Relaxed structures: amorphous SiO2/HfO2 with an oxide layer of 50% Li and 50% Rb

Each slab has the added oxide between SiO2 below and HfO2 above. Learned potentials melted, quenched and relaxed it. DFT then relaxed only its middle, for up to 12 steps.

A slab (Hf24Li4O100Rb4Si24), relaxed in r2SCAN:
156
Lattice="10.5 0 0 0 10.5 0 0 0 28" pbc="T T F"
O 6.786 10.088 5.013
O 1.712 0.873 5.142
O 9.535 0.22 5.219
O 4.285 0.281 5.207
O 4.627 8.132 5.273
O 4.343 5.45 5.52
O 7.779 2.079 5.573
O 3.583 2.873 5.565
O 2.183 6.984 5.588
Si 5.308 9.598 5.624
Si 8.001 0.454 5.751
Si 3.167 1.306 5.774
O 9.868 6.897 5.898
Si 0.483 0.132 5.953
Si 3.774 6.914 5.984
O 8.024 4.979 6.164
O 0.832 9.074 6.227
Si 4.42 4.039 6.348
Si 0.841 7.464 6.376
Si 7.532 3.424 6.497
O 5.934 3.531 6.555
Si 8.569 6.41 6.787
O 7.524 7.674 7.029
O 5.565 9.463 7.221
O 7.997 10.326 7.281
O 0.487 0.898 7.4
O 3.092 1.121 7.379
O 3.866 6.94 7.629
O 8.294 2.97 7.848
Si 7.041 9.083 7.783
O 3.903 4.361 7.862
O 1.005 6.893 7.9
Si 1.804 0.98 8.345
O 9.058 6.115 8.297
Li 4.486 0.21 8.54
Si 3.947 5.738 8.735
Si 0.031 6.168 9.029
O 2.005 10.127 9.206
O 1.872 2.245 9.321
Si 8.521 2.654 9.397
O 0.498 4.674 9.436
O 6.853 8.943 9.371
O 5.323 5.846 9.629
O 4.985 1.516 9.732
O 10.038 2.317 9.7
O 2.785 6.011 9.794
O 7.645 1.366 9.885
O 4.251 9.201 10.011
Si 0.876 3.264 10.244
O 7.96 3.927 10.234
O 10.421 7.115 10.343
Si 5.756 9.072 10.601
Si 2.76 9.715 10.637
Si 6.22 1.381 10.696
Li 3.383 2.058 10.658
O 2.473 3.761 10.988
Rb 9.63 10.096 11.12
Si 5.46 6.161 11.225
O 1.96 8.456 11.245
Si 2.695 5.31 11.271
O 5.832 7.725 11.495
O 6.198 10.384 11.456
O 2.94 0.438 11.601
Si 7.332 3.898 11.722
Si 0.78 7.404 11.739
O 6.324 2.601 11.809
O 0.317 3.229 11.802
O 6.588 5.305 11.964
O 4.108 5.7 11.999
O 1.543 6.005 12.124
O 8.472 3.912 12.834
Si 9.775 2.934 12.965
O 10.469 7.867 12.986
O 9.255 1.397 13.053
Rb 4.05 0.504 14.139
O 10.316 3.128 14.481
Li 1.366 7.199 14.638
Rb 8.381 7.911 14.988
O 10.239 9.968 14.986
Hf 9.478 1.34 15.108
Rb 4.793 5.25 15.085
O 2.202 8.963 15.438
O 7.564 1.614 15.48
Li 0.736 4.291 15.55
O 1.931 5.702 15.707
O 1.551 1.157 15.767
Si 1.1 10.089 15.824
O 9.241 0.725 17.109
O 6.459 6.677 17.081
O 6.408 3.713 17.228
O 9.237 6.51 17.156
O 3.882 6.987 17.243
O 3.704 0.108 17.298
O 1.2 3.537 17.268
O 3.695 3.531 17.268
O 8.981 3.589 17.312
Hf 7.646 2.059 17.434
Hf 2.782 8.624 17.464
O 0.976 9.845 17.481
Hf 2.449 1.913 17.586
Hf 2.326 5.359 17.595
Hf 7.684 5.281 17.721
O 1.421 7.316 17.998
O 6.119 1.608 18.654
Hf 5.291 7.022 18.735
O 6.067 8.906 18.702
Hf 10.068 0.139 18.83
Hf 10.34 3.505 18.845
Hf 5.028 3.604 18.827
Hf 10.159 6.924 18.83
O 0.952 1.682 18.942
Hf 4.959 10.486 18.924
O 0.897 5.205 19.083
O 3.746 5.271 19.249
O 6.285 5.283 19.241
O 8.851 1.819 19.324
O 3.655 1.875 19.318
O 9.325 8.794 19.26
O 3.541 8.852 19.326
O 8.915 5.253 19.381
O 4.851 0.046 20.983
O 10.101 0.044 20.981
O 4.851 3.549 20.983
O 10.102 3.545 20.98
O 4.852 7.048 20.982
O 10.101 7.044 20.98
O 2.324 0.047 21.178
O 7.572 0.045 21.176
O 2.323 3.545 21.179
O 7.574 3.544 21.177
O 2.324 7.047 21.177
O 7.572 7.044 21.176
Hf 3.436 1.796 21.466
Hf 8.686 1.795 21.462
Hf 3.436 5.298 21.466
Hf 8.687 5.295 21.463
Hf 3.438 8.797 21.465
Hf 8.686 8.795 21.463
Hf 0.85 0.044 22.567
Hf 6.1 0.044 22.567
Hf 0.849 3.544 22.566
Hf 6.101 3.545 22.568
Hf 0.849 7.044 22.566
Hf 6.1 7.044 22.566
O 4.802 1.798 22.941
O 10.052 1.798 22.938
O 4.802 5.301 22.942
O 10.052 5.296 22.939
O 4.803 8.798 22.941
O 10.052 8.796 22.938
O 1.994 1.794 22.99
O 7.245 1.794 22.989
O 1.993 5.295 22.988
O 7.245 5.294 22.988
O 1.994 8.795 22.99
O 7.245 8.794 22.986

A slab (Hf24Li4O100Rb4Si24), relaxed in r2SCAN:
156
Lattice="10.5 0 0 0 10.5 0 0 0 28" pbc="T T F"
O 10.209 9.089 5.075
O 5.078 9.391 5.14
O 7.659 10.104 5.065
O 9.969 1.146 5.162
O 5.818 1.536 5.18
O 4.571 6.675 5.256
O 2.568 8.235 5.275
O 1.618 2.688 5.425
Si 6.171 0 5.641
O 4.926 4.071 5.627
Si 9.177 10.267 5.595
O 2.42 5.132 5.667
Si 4.148 8.184 5.729
O 7.561 3.459 5.815
Si 1.2 8.951 5.789
O 1.77 10.483 5.801
Si 0.911 1.338 5.931
Si 6.017 2.934 6.019
Si 4.015 5.354 6.044
Si 1.333 4.062 6.26
O 10.188 4.301 6.267
Si 8.727 3.839 6.904
O 0.701 8.116 7.093
O 9.097 10.41 7.235
O 6.209 0.022 7.271
O 4.386 8.223 7.352
O 0.667 1.459 7.531
O 5.759 2.565 7.59
O 4.184 5.686 7.653
O 1.819 3.884 7.782
O 8.077 5.046 7.765
O 8.884 2.545 7.877
Si 9.695 1.157 8.121
Si 5.887 1.155 8.381
Si 4.749 7.035 8.412
O 6.361 6.863 8.622
Si 0.97 7.788 8.628
Li 4.64 4.034 8.789
O 1.401 6.231 8.865
O 2.171 8.82 9.009
O 4.479 0.866 9.134
Si 7.238 5.489 9.132
Si 1.62 4.646 9.18
O 7.026 1.198 9.516
O 9.884 0.723 9.633
O 6.127 4.506 9.648
O 10.258 8.145 9.651
O 4.122 7.412 9.889
O 0.372 3.987 9.974
O 3.02 4.317 9.96
O 8.281 5.944 10.336
Si 2.949 8.46 10.373
Si 4.199 0.741 10.74
O 3.59 9.766 11.05
Si 9.775 0.643 11.228
Si 7.032 1.491 11.167
O 3.22 1.936 11.172
Si 0.188 8.256 11.238
Rb 6.746 8.507 11.276
O 1.79 7.842 11.358
Si 3.187 3.579 11.457
O 5.594 0.76 11.553
Si 0.261 3.588 11.571
O 8.229 0.439 11.652
O 7.292 2.897 11.743
Li 6.12 4.282 11.697
O 0.049 9.803 11.739
O 10.378 2.023 11.832
Si 8.762 5.893 11.95
O 9.663 7.302 12.023
O 1.738 3.828 12.15
O 9.693 4.595 12.226
O 4.393 4.089 12.285
O 7.328 5.857 12.717
Rb 3.536 6.092 14.136
Rb 3.89 1.945 14.264
Rb 8.701 2.369 14.36
Si 7.543 5.985 14.425
O 9.102 6.288 14.358
Li 0.326 5.658 14.749
Li 9.96 7.962 14.696
O 6.478 0.712 14.802
O 1.415 4.1 14.898
O 1.217 7.459 14.911
O 6.699 7.231 15.006
O 7.121 4.593 15.174
Hf 6.265 0.574 16.629
O 2.482 2.059 16.731
O 5.106 2.425 16.69
O 2.669 5.829 16.693
O 5.061 9.271 16.673
O 10.393 9.289 16.714
O 10.477 2.279 16.808
Hf 1.425 3.992 16.762
O 0.103 5.728 16.788
Hf 1.417 7.528 16.808
O 2.411 9.44 16.78
Hf 6.433 3.936 17.032
O 5.485 5.808 16.978
Hf 6.373 7.754 16.97
O 7.612 2.034 17.236
Hf 1.246 0.528 17.266
O 7.542 9.606 17.318
O 8.128 7.258 17.884
O 8.089 4.304 18.106
Hf 3.838 2.269 18.332
Hf 9.226 2.473 18.311
Hf 3.912 5.801 18.301
Hf 9.207 9.105 18.263
Hf 3.82 9.331 18.328
O 2.817 4.03 18.426
Hf 9.425 5.789 18.352
O 2.814 7.555 18.488
O 10.179 0.523 18.734
O 5.168 0.566 18.722
O 2.553 0.543 18.772
O 0.038 4.022 18.818
O 5.319 3.963 18.801
O 0.046 7.557 18.778
O 5.325 7.656 18.78
O 4.082 2.296 20.447
O 9.332 2.294 20.443
O 4.085 5.795 20.446
O 9.337 5.797 20.446
O 4.085 9.298 20.448
O 9.334 9.299 20.446
O 1.36 2.296 20.645
O 6.611 2.295 20.643
O 1.364 5.794 20.644
O 6.613 5.795 20.641
O 1.363 9.296 20.644
O 6.612 9.296 20.65
Hf 0.249 0.545 20.929
Hf 5.5 0.545 20.933
Hf 0.25 4.045 20.93
Hf 5.499 4.045 20.93
Hf 0.251 7.545 20.93
Hf 5.501 7.545 20.932
Hf 2.835 2.295 22.035
Hf 8.086 2.294 22.031
Hf 2.837 5.794 22.033
Hf 8.086 5.794 22.031
Hf 2.837 9.296 22.033
Hf 8.089 9.294 22.034
O 4.133 0.547 22.405
O 9.385 0.546 22.403
O 4.132 4.044 22.404
O 9.382 4.045 22.401
O 4.134 7.544 22.404
O 9.384 7.547 22.402
O 1.692 0.546 22.456
O 6.943 0.547 22.458
O 1.69 4.046 22.459
O 6.941 4.045 22.454
O 1.693 7.546 22.455
O 6.942 7.543 22.458

A slab (Hf24Li4O100Rb4Si24), relaxed in r2SCAN:
156
Lattice="10.5 0 0 0 10.5 0 0 0 29" pbc="T T F"
O 7.376 3.233 5.266
O 6.539 0.26 5.674
Si 7.037 1.801 6.051
O 9.09 5.178 6.166
O 6.461 5.6 6.22
Si 7.638 4.477 6.307
O 8.537 1.467 6.579
O 10.352 9.984 6.635
O 4.227 7.091 6.68
O 6.605 8.215 6.738
O 5.668 2.308 6.791
O 0.634 2.072 6.859
O 10.481 7.232 6.894
Si 6.073 9.755 6.89
Si 5.798 6.813 7.049
O 4.453 9.65 7.027
Si 9.944 0.983 7.165
O 2.06 8.692 7.161
O 3.15 3.108 7.256
O 0.946 4.693 7.268
Si 10.15 5.696 7.291
Si 0.469 8.68 7.411
Si 3.575 8.362 7.497
Si 1.544 3.213 7.597
O 7.687 3.846 7.805
Si 4.573 2.698 7.917
O 6.627 10.364 8.306
O 5.784 6.479 8.656
O 9.738 0.863 8.766
O 5.279 3.87 8.831
O 9.519 5.755 8.784
O 4.537 1.378 8.873
O 0.088 8.867 8.993
O 3.736 7.984 9.086
O 1.504 2.949 9.184
Si 6.876 3.673 9.189
Si 5.978 0.838 9.438
O 6.965 2.131 9.688
Si 5.132 7.397 9.848
Si 10.096 10.185 9.799
O 6.413 8.421 9.967
O 7.573 4.676 10.264
Si 8.897 5.675 10.305
O 0.951 0.38 10.416
Si 1.223 1.999 10.474
O 8.726 9.756 10.513
O 5.654 0.199 10.864
O 8.462 7.124 10.891
Si 7.702 8.567 10.922
O 10.411 2.578 11.247
O 4.763 6.842 11.276
O 2.57 2.183 11.366
O 9.941 5.1 11.423
Rb 2.344 8.729 11.759
Rb 5.235 4.156 12.16
Si 10.356 3.798 12.325
O 7.066 9.063 12.355
Si 5.92 10.314 12.43
O 10.444 9.494 12.819
Li 5.184 7.732 12.894
Si 2.29 2.406 12.963
O 1.38 3.819 12.975
O 6.218 1.169 13.24
O 4.71 9.622 13.234
O 1.403 1.179 13.459
O 9.335 3.577 13.548
Si 0.227 0.127 13.848
O 3.625 2.49 13.801
O 9.425 1.044 14.271
O 5.415 5.398 14.713
Hf 4.881 1.06 14.82
Rb 8.411 8.934 14.845
Si 9.248 2.555 14.871
Li 6.376 3.892 15.197
O 0.765 9.952 15.271
Rb 2.572 4.525 15.547
O 7.854 2.822 15.611
O 3.43 10.34 15.751
O 6.372 0.181 15.903
O 10.453 2.825 15.926
Si 5.332 6.404 15.926
O 3.999 7.353 15.939
O 5.312 2.592 15.976
O 6.67 7.316 16.102
Li 5.142 9.087 16.137
Si 1.967 10.016 16.329
Hf 6.809 1.729 17.152
O 1.831 8.657 17.289
O 1.587 0.612 17.509
O 5.103 5.773 17.504
O 8.801 1.111 17.695
O 8.894 8.688 17.71
Hf 0.187 2.173 17.824
O 1.742 6.161 17.84
O 8.868 6.161 17.828
O 1.902 3.227 17.906
Hf 3.51 7.42 18.005
O 5.306 8.519 17.966
O 5.164 1.037 18.058
Hf 7.209 7.575 18.088
Hf 0.037 7.407 18.227
Li 3.559 2.119 18.41
O 7.01 3.734 18.675
O 10.219 3.679 19.076
Hf 1.895 4.678 19.258
Hf 5.306 4.753 19.306
Hf 8.649 4.829 19.3
Hf 5.271 10.104 19.349
Hf 8.773 10.242 19.258
O 3.378 8.865 19.419
Hf 1.829 10.136 19.385
O 3.733 3.677 19.486
O 0.156 8.895 19.51
O 7.142 8.984 19.517
O 0.094 0.984 19.696
O 3.605 6.182 19.68
O 6.971 6.203 19.71
O 3.409 0.862 19.848
O 7.106 0.922 19.77
O 0.022 6.155 19.796
O 1.789 5.031 21.418
O 5.283 5.031 21.417
O 8.786 5.036 21.412
O 1.784 10.282 21.415
O 5.292 10.283 21.413
O 8.783 10.284 21.416
O 1.785 2.307 21.615
O 5.289 2.307 21.609
O 8.787 2.312 21.6
O 1.789 7.556 21.611
O 5.286 7.559 21.607
O 8.786 7.559 21.608
Hf 0.034 1.194 21.899
Hf 3.536 1.194 21.898
Hf 7.038 1.191 21.898
Hf 0.036 6.445 21.898
Hf 3.537 6.442 21.903
Hf 7.035 6.443 21.898
Hf 1.786 3.78 23.003
Hf 5.288 3.776 23
Hf 8.786 3.778 22.994
Hf 1.786 9.028 22.998
Hf 5.288 9.028 22.998
Hf 8.785 9.028 22.999
O 0.031 2.63 23.425
O 3.538 2.629 23.426
O 7.041 2.627 23.423
O 0.034 5.072 23.37
O 3.536 5.07 23.377
O 7.035 5.069 23.368
O 0.036 7.88 23.424
O 3.538 7.88 23.426
O 7.035 7.878 23.425
O 0.031 10.321 23.371
O 3.536 10.321 23.367
O 7.035 10.32 23.374

A slab (Hf24Li4O100Rb4Si24), relaxed in r2SCAN:
156
Lattice="10.5 0 0 0 10.5 0 0 0 29" pbc="T T F"
O 6.931 1.698 5.449
O 6.355 4.455 5.679
O 7.755 9.486 5.673
O 8.863 3.273 5.798
O 6.727 7.056 5.948
O 9.401 7.14 6.036
Si 7.271 3.165 6.093
Si 6.895 0.259 6.251
O 0.881 2.665 6.286
Si 8.002 7.991 6.335
O 5.298 10.439 6.253
O 4.234 6.1 6.363
Si 5.842 5.8 6.494
O 1.516 6.285 6.502
O 3.029 1.208 6.871
Si 10.006 3.238 6.935
O 3.01 3.944 6.893
Si 10.464 6.344 7.042
Si 2.876 5.554 7.087
Si 2.219 2.569 7.205
O 10.113 4.796 7.381
Si 4.367 0.51 7.456
O 7.133 3.147 7.706
O 7.339 0.576 7.809
O 8.03 8.326 7.92
O 6.109 5.636 8.081
O 9.803 2.257 8.254
O 5.075 1.674 8.359
O 4.183 9.731 8.418
O 10.271 7.116 8.466
Si 6.678 1.872 8.576
O 2.779 5.827 8.687
O 1.797 2.549 8.785
Si 8.895 7.682 9.124
O 5.816 7.873 9.293
Si 0.357 2.18 9.513
Si 6.45 6.401 9.461
O 8.051 6.436 9.686
Si 4.591 8.814 9.705
O 6.986 2.221 10.094
Si 2.692 6.326 10.24
O 9.082 8.862 10.194
O 3.409 7.823 10.268
O 0.679 0.879 10.435
O 10.344 3.376 10.466
Rb 3.595 2.009 10.757
O 5.931 5.744 10.802
O 1.169 6.391 10.825
O 5.177 9.911 10.76
O 3.477 5.169 11.12
Si 6.859 2.585 11.678
Si 8.913 8.959 11.815
Si 4.944 5.135 11.926
Si 9.889 3.351 12.026
O 5.574 3.559 11.986
Si 0.629 0.451 12.094
O 8.257 3.217 12.189
Si 0.265 6.398 12.204
O 9.464 7.43 12.247
O 7.287 9.073 12.209
Si 6.021 10.105 12.161
O 6.544 1.143 12.329
O 0.975 9.271 12.253
O 9.461 10.428 12.29
O 10.301 4.852 12.563
O 2.283 0.721 12.705
O 0.16 2.087 12.697
O 4.811 5.82 13.325
O 4.876 9.969 13.275
O 1.265 6.904 13.377
Si 1.233 8.535 13.711
Si 3.356 10.48 13.805
O 2.768 8.961 14.059
Rb 2.337 3.486 14.188
Li 4.054 7.446 14.311
O 0.248 8.846 14.894
O 3.534 0.981 14.995
Rb 9.233 0.573 15.299
Rb 6.645 5.807 15.413
Li 9.536 7.83 15.773
Li 6.129 9.051 15.838
O 4.584 8.02 15.969
O 7.813 8.255 16.034
O 0.889 2.402 16.101
Li 2.274 0.931 16.326
O 2.355 9.67 17.669
O 6.147 4.141 17.793
O 9.371 4.153 17.775
O 9.725 6.942 17.757
Hf 4.363 8.212 17.849
O 6.108 9.453 17.756
O 9.688 9.453 17.832
O 6.149 1.633 17.908
O 9.33 1.623 17.901
O 2.73 1.969 17.932
Hf 0.526 2.831 17.894
O 6.104 6.915 17.924
O 2.538 7.034 17.884
Hf 7.839 8.247 17.992
Hf 0.856 8.337 18.241
Hf 4.517 2.8 18.255
Hf 7.787 2.988 18.386
O 1.076 4.544 18.958
O 4.131 4.474 19.249
Hf 2.55 0.363 19.345
Hf 9.594 5.613 19.268
Hf 6.092 0.199 19.386
Hf 9.562 0.268 19.418
Hf 6.076 5.606 19.372
Hf 2.578 5.787 19.443
O 4.259 9.739 19.446
O 7.839 9.658 19.591
O 0.779 1.69 19.727
O 7.822 4.434 19.75
O 4.367 6.946 19.844
O 7.914 6.911 19.752
O 0.874 9.655 19.758
O 4.432 1.735 19.892
O 7.808 1.677 19.928
O 0.798 6.963 19.869
O 2.59 0.544 21.52
O 6.093 0.544 21.52
O 9.588 0.538 21.517
O 2.584 5.793 21.518
O 6.091 5.795 21.515
O 9.594 5.788 21.516
O 2.591 3.069 21.709
O 6.09 3.07 21.706
O 9.59 3.064 21.712
O 2.59 8.319 21.709
O 6.09 8.321 21.707
O 9.592 8.315 21.709
Hf 0.841 1.95 22.001
Hf 4.34 1.953 22.001
Hf 7.839 1.951 22.002
Hf 0.84 7.199 22.002
Hf 4.339 7.205 21.999
Hf 7.839 7.202 21.997
Hf 2.59 4.537 23.1
Hf 6.09 4.538 23.097
Hf 9.59 4.536 23.1
Hf 2.591 9.786 23.102
Hf 6.091 9.787 23.1
Hf 9.59 9.784 23.1
O 0.838 0.576 23.472
O 4.34 0.578 23.472
O 7.841 0.578 23.476
O 0.842 3.385 23.527
O 4.341 3.388 23.526
O 7.837 3.388 23.527
O 0.837 5.826 23.477
O 4.338 5.829 23.468
O 7.84 5.829 23.468
O 0.841 8.635 23.528
O 4.341 8.636 23.528
O 7.839 8.636 23.524

A slab (Hf24Li4O100Rb4Si24), relaxed in r2SCAN:
156
Lattice="10.5 0 0 0 10.5 0 0 0 29" pbc="T T F"
O 0.493 5.216 5.411
O 2.573 7.153 5.599
O 10.473 7.84 5.854
O 10.097 2.412 6.014
Si 1.056 6.641 6.036
O 5.292 7.533 6.118
O 3.752 9.564 6.151
O 7.954 8.522 6.264
Si 0.107 3.94 6.403
O 7.368 5.939 6.479
Si 3.743 7.962 6.451
O 5.491 1.182 6.617
Si 6.806 7.455 6.734
O 10.063 10.273 6.741
Si 9.496 8.738 6.806
O 2.925 1.389 6.89
Si 4.159 0.345 7.043
Si 9.605 1.288 7.123
O 1.523 3.655 7.107
O 8.011 1.134 7.151
O 6.892 3.44 7.271
O 9.396 4.462 7.34
Si 6.64 1.864 7.548
Si 7.82 4.749 7.504
O 1.114 6.364 7.628
Si 2.595 2.684 7.78
O 3.295 7.754 8.015
O 3.906 3.559 8.1
O 6.683 7.696 8.346
O 9.544 8.254 8.367
O 10.08 1.79 8.617
O 5.128 5.672 8.568
O 4.412 10.347 8.579
Si 2.109 6.927 8.76
O 7.615 5.301 9.022
O 6.284 1.548 9.114
O 2.072 2.208 9.217
Si 4.027 4.717 9.22
Si 6.416 6.373 9.23
O 2.721 5.641 9.543
Si 5.494 0.28 9.758
Si 0.606 1.964 9.849
O 1.292 7.961 9.75
Si 10.119 8.016 9.844
O 6.671 9.741 10.16
O 9.86 6.541 10.498
O 0.236 3.337 10.64
O 4.476 3.983 10.575
O 9.345 9.137 10.685
O 6.114 6.562 10.823
O 0.729 0.787 10.945
O 4.676 0.741 11.062
Si 8.003 9.999 11.16
Rb 7.572 3.462 11.332
O 8.289 0.994 11.453
Li 2.207 7.942 12.034
O 4.069 7.897 11.98
Si 0.784 3.703 12.127
Si 3.947 4.03 12.11
O 2.341 4.137 12.15
Si 9.927 6.402 12.13
Si 5.165 6.782 12.177
Si 1.056 0.893 12.549
O 7.491 9.111 12.46
Si 4.254 1.087 12.607
O 10.365 4.913 12.618
O 8.376 6.49 12.588
O 2.656 0.85 12.687
O 4.639 5.338 12.737
O 4.504 2.713 12.846
O 0.357 7.537 12.76
Li 5.374 9.211 12.8
O 0.581 2.393 13.066
Si 7.685 7.759 13.319
O 6.122 7.28 13.457
O 0.426 10.258 13.456
O 5.052 0.257 13.669
O 8.525 8.091 14.637
Hf 10.489 8.7 14.604
O 1.475 7.623 15.298
Rb 6.01 1.483 15.831
O 10.154 9.782 16.268
Rb 5.581 6.97 16.401
Rb 0.237 2.305 16.547
O 3.299 5.306 16.483
O 10.148 5.781 16.579
Hf 1.501 6.379 16.785
O 2.975 1.979 17.689
Hf 3.479 3.933 17.924
O 7.058 5.129 17.941
O 1.036 7.882 18.042
Hf 9.644 9.454 18.109
O 1.649 4.569 18.224
Hf 8.947 5.776 18.172
O 8.313 7.914 18.282
O 5.712 2.584 18.566
O 8.444 0.541 18.78
O 0.675 0.606 18.826
O 9.559 4.036 18.771
O 5.345 7.938 18.986
O 4.422 4.877 19.347
Hf 2.66 0.976 19.378
O 4.585 0.308 19.549
Hf 6.234 4.298 19.574
Hf 6.418 0.985 19.78
O 10.153 6.218 19.81
Hf 6.942 7.828 19.882
Hf 0.733 4.394 20.002
Li 4.157 8.961 19.958
Hf 1.062 7.775 20.071
O 10.045 9.193 20.119
Hf 9.896 0.84 20.369
O 2.338 2.646 20.374
Li 8.766 3.752 20.432
O 7.406 5.91 20.437
O 2.343 9.456 20.405
O 7.329 2.64 20.533
O 2.065 6.068 20.536
O 7.233 9.695 20.541
O 10.172 2.685 20.687
O 0.88 0.82 22.127
O 6.129 0.823 22.131
O 0.881 4.322 22.123
O 6.129 4.327 22.133
O 0.878 7.821 22.124
O 6.128 7.823 22.134
O 3.409 0.82 22.331
O 8.659 0.819 22.317
O 3.41 4.318 22.327
O 8.659 4.32 22.319
O 3.409 7.821 22.329
O 8.656 7.817 22.325
Hf 2.296 2.569 22.613
Hf 7.544 2.569 22.609
Hf 2.297 6.069 22.609
Hf 7.542 6.067 22.616
Hf 2.295 9.569 22.612
Hf 7.544 9.569 22.611
Hf 4.883 0.82 23.719
Hf 10.13 0.817 23.709
Hf 4.882 4.319 23.72
Hf 10.132 4.317 23.708
Hf 4.882 7.82 23.721
Hf 10.133 7.816 23.71
O 0.927 2.572 24.083
O 3.736 2.57 24.144
O 6.179 2.573 24.085
O 8.986 2.567 24.132
O 0.928 6.067 24.08
O 3.736 6.07 24.14
O 6.179 6.07 24.095
O 8.987 6.065 24.138
O 0.928 9.566 24.083
O 3.738 9.57 24.143
O 6.181 9.572 24.09
O 8.987 9.57 24.133

A slab (Hf24Li4O100Rb4Si24), relaxed in r2SCAN:
156
Lattice="10.5 0 0 0 10.5 0 0 0 28" pbc="T T F"
O 1.396 0.926 5.051
O 4.021 1.155 5.093
O 2.792 8.955 5.098
O 6.609 2.054 5.246
O 0.823 3.657 5.356
Si 2.76 0.124 5.511
O 9.337 1.757 5.498
O 4.261 6.503 5.548
O 4.731 3.863 5.621
Si 0.438 2.083 5.741
Si 5.057 2.26 5.779
O 1.676 6.366 5.945
Si 2.963 7.455 5.928
O 9.622 5.495 6.157
Si 7.914 2.068 6.251
Si 0.707 5.04 6.295
Si 5.08 5.308 6.346
O 6.716 5.609 6.359
Si 8.201 5.135 6.928
O 8.079 3.522 6.955
O 2.84 0.066 7.13
O 0.707 1.94 7.323
O 7.493 1.018 7.442
O 5.08 1.998 7.392
O 3.342 8.028 7.405
O 5.368 9.921 7.705
O 1.086 4.467 7.807
O 4.499 5.243 7.875
Si 3.788 9.513 7.899
Si 6.01 0.874 8.121
Li 8.461 8.848 8.133
O 8.447 5.785 8.385
Si 0.792 3.009 8.526
O 7.006 7.977 8.663
Li 10.301 6.221 8.917
O 9.922 8.055 8.919
O 9.875 3.105 9.289
Si 4.609 5.616 9.43
Si 7.385 6.676 9.425
O 3.578 9.84 9.472
O 1.898 2.575 9.612
O 6.227 0.888 9.715
O 6.18 5.633 9.774
O 3.883 7.024 9.847
O 1.078 9.742 10.124
Si 0.201 8.386 10.242
O 3.775 4.547 10.271
O 8.77 0.908 10.438
O 1.238 7.084 10.476
Si 9.378 2.399 10.663
Si 2.567 9.906 10.707
Si 7.262 0.451 10.897
O 8.035 6.885 10.942
Si 2.789 7.094 11.049
Si 1.846 2.264 11.214
O 8.158 3.315 11.193
O 7.289 9.406 11.297
O 2.559 0.816 11.513
O 0.232 2.268 11.602
O 5.328 3.374 11.557
O 9.835 8.584 11.614
O 2.917 8.634 11.691
Si 3.91 4.341 11.944
Si 8.267 8.214 11.856
Si 6.787 2.988 12.05
O 3.083 5.962 12.148
O 6.834 1.337 12.195
O 2.621 3.294 12.164
O 8.029 8.08 13.44
O 7.041 3.665 13.475
O 4.463 4.534 13.521
Si 5.893 4.562 14.318
Rb 4.338 7.504 14.261
Rb 4.684 1.241 14.649
O 6.427 5.995 14.627
Rb 0.112 1.466 14.681
Rb 0.33 6.138 14.674
Si 7.932 8.651 15.004
Li 7.731 3.02 15.329
O 9.114 9.752 15.266
O 6.389 9.106 15.353
O 9.298 3.989 15.507
O 5.834 3.555 15.573
Li 7.926 5.778 15.674
O 8.433 7.562 16.13
O 0.825 7.849 17.1
O 4.056 7.868 17.136
O 7.668 2.45 17.18
O 0.797 2.59 17.191
O 0.795 10.365 17.176
O 4.104 10.373 17.152
O 4.068 2.567 17.279
O 0.783 5.104 17.285
O 4.119 5.066 17.313
Hf 9.583 9.121 17.281
Hf 9.49 3.778 17.427
O 7.621 5.027 17.374
Hf 5.781 9.162 17.375
O 7.667 10.029 17.507
Hf 5.892 3.731 17.599
Hf 2.425 9.016 17.679
Hf 2.435 3.762 17.756
O 6.115 7.539 18.536
Hf 0.661 6.471 18.736
Hf 4.213 6.451 18.718
O 9.337 7.579 18.682
Hf 7.717 1.131 18.754
Hf 0.668 1.199 18.769
Hf 4.165 1.188 18.796
Hf 7.736 6.349 18.835
O 9.445 2.283 18.944
O 5.934 2.275 19.019
O 2.433 7.582 19.081
O 2.408 2.338 19.178
O 9.483 5.079 19.216
O 2.451 10.3 19.242
O 5.78 10.257 19.184
O 9.558 10.27 19.158
O 2.441 5.091 19.274
O 5.882 5.083 19.257
O 0.681 0.955 20.898
O 4.19 0.955 20.901
O 7.68 0.956 20.901
O 0.685 6.207 20.898
O 4.189 6.204 20.9
O 7.683 6.206 20.9
O 0.685 3.675 21.088
O 4.187 3.674 21.09
O 7.689 3.676 21.091
O 0.681 8.927 21.102
O 4.184 8.926 21.099
O 7.679 8.925 21.1
Hf 2.437 4.789 21.376
Hf 5.937 4.792 21.376
Hf 9.436 4.79 21.378
Hf 2.432 10.037 21.383
Hf 5.932 10.042 21.388
Hf 9.429 10.039 21.385
Hf 0.683 2.203 22.482
Hf 4.185 2.203 22.483
Hf 7.685 2.204 22.485
Hf 0.681 7.449 22.488
Hf 7.679 7.45 22.489
Hf 4.183 7.45 22.488
O 2.433 0.903 22.855
O 5.933 0.907 22.864
O 9.43 0.904 22.858
O 2.434 3.345 22.901
O 5.935 3.35 22.903
O 9.437 3.348 22.907
O 2.432 6.15 22.854
O 5.934 6.152 22.858
O 9.433 6.152 22.856
O 2.433 8.593 22.911
O 5.93 8.597 22.917
O 9.429 8.594 22.912
